Relaxed structures: C2/m Al2O3(100) on Fd-3m MgAl2O4(100)

2 cells of Al2O3(100) on 1 of MgAl2O4(100), with [010] along [011]; the film is strained by +1.6% and −1.8% in the plane and +0.1% along its normal. The learned potential PET-MAD placed the film on the substrate, for up to three pairs of terminations. DFT then relaxed up to 6 Å on each side of the interface, with the rest of the substrate held and the rest of the film rigid, and the same atoms of each slab alone.

The strained slab of C2/m Al2O3(100) alone (32 Al and 48 O atoms), relaxed in r2SCAN+rVV10:
80
Lattice="5.7005 0 0 0 5.7005 0 0 0 34.56" pbc="T T F"
O 1.245 0.145 6.772
O 4.096 0.145 6.772
O 1.246 2.623 6.795
O 4.096 2.623 6.795
Al 2.671 1.38 7.033
Al 5.521 1.38 7.033
Al 1.246 4.24 7.585
Al 4.096 4.24 7.585
O 2.671 4.257 8.618
O 5.521 4.257 8.618
O 2.671 1.353 8.849
O 5.521 1.353 8.849
Al 1.246 1.392 9.84
Al 4.096 1.392 9.84
Al 2.671 4.164 10.498
Al 5.521 4.164 10.498
O 1.246 2.972 10.591
O 4.096 2.972 10.591
O 1.246 5.519 10.696
O 4.096 5.519 10.696
O 2.671 4.319 12.45
O 5.521 4.319 12.45
O 2.671 1.194 12.578
O 5.521 1.194 12.578
Al 1.246 5.689 12.627
Al 4.097 5.689 12.627
Al 2.671 2.77 13.366
Al 5.521 2.77 13.366
O 1.245 2.828 14.371
O 4.096 2.828 14.371
O 1.247 5.566 14.484
O 4.097 5.566 14.484
Al 2.672 5.622 15.489
Al 5.522 5.622 15.489
Al 1.246 2.703 16.227
Al 4.096 2.703 16.227
O 2.672 1.499 16.277
O 5.522 1.499 16.277
O 2.672 4.072 16.404
O 5.522 4.072 16.404
O 1.246 2.87 18.156
O 4.096 2.87 18.156
Al 2.671 4.241 18.333
Al 5.522 4.241 18.333
O 1.246 5.446 18.283
O 4.096 5.446 18.283
Al 1.246 1.322 19.072
Al 4.096 1.322 19.072
O 2.671 1.38 20.076
O 5.521 1.38 20.076
O 2.672 4.118 20.19
O 5.522 4.118 20.19
Al 1.247 4.174 21.195
Al 4.097 4.174 21.195
Al 2.671 1.255 21.933
Al 5.521 1.255 21.933
O 1.247 0.051 21.983
O 4.097 0.051 21.983
O 1.247 2.624 22.11
O 4.097 2.624 22.11
O 2.666 1.424 23.858
O 5.516 1.424 23.858
O 2.667 3.975 23.958
O 5.517 3.975 23.958
Al 1.242 2.781 24.06
Al 4.092 2.781 24.06
Al 2.667 5.553 24.718
Al 5.518 5.553 24.718
O 1.243 5.593 25.708
O 4.093 5.593 25.708
O 1.245 2.689 25.94
O 4.095 2.689 25.94
Al 2.67 2.707 26.974
Al 5.521 2.707 26.974
Al 1.245 5.567 27.524
Al 4.095 5.567 27.524
O 2.669 1.099 27.791
O 5.519 1.099 27.791
O 2.67 4.326 27.766
O 5.52 4.326 27.766
